Relaxed crystal structures

Ti2WC2N (P63/mmc), relaxed in r2SCAN:
{"group": "P6_3/mmc", "cell": {"a": 3.001, "c": 15.262}, "sites": [["N", "2a", 0, 0, 0], ["W", "2b", 0, 0, 0.25], ["Ti", "4f", "1/3", "2/3", 0.0815], ["C", "4f", "1/3", "2/3", 0.6645]]}

Sc2MoC2N (P63/mmc), relaxed in PBEsol:
{"group": "P6_3/mmc", "cell": {"a": 3.126, "c": 15.473}, "sites": [["N", "2a", 0, 0, 0], ["Mo", "2b", 0, 0, 0.25], ["Sc", "4f", "1/3", "2/3", 0.0826], ["C", "4f", "1/3", "2/3", 0.6735]]}

Sc2MoC2N (P-3m1), relaxed in r2SCAN:
{"group": "P-3m1", "cell": {"a": 3.135, "c": 7.875}, "sites": [["N", "1a", 0, 0, 0], ["Mo", "1b", 0, 0, 0.5], ["Sc", "2d", "1/3", "2/3", 0.165], ["C", "2d", "2/3", "1/3", 0.3442]]}

Sc2MoC2N (Immm), relaxed in r2SCAN:
{"group": "Immm", "cell": {"a": 3.118, "b": 9.564, "c": 4.502}, "sites": [["Mo", "2a", 0, 0, 0], ["Sc", "4g", 0, 0.3354, 0], ["N", "2c", 0.5, 0.5, 0], ["C", "4h", 0, 0.3435, 0.5]]}
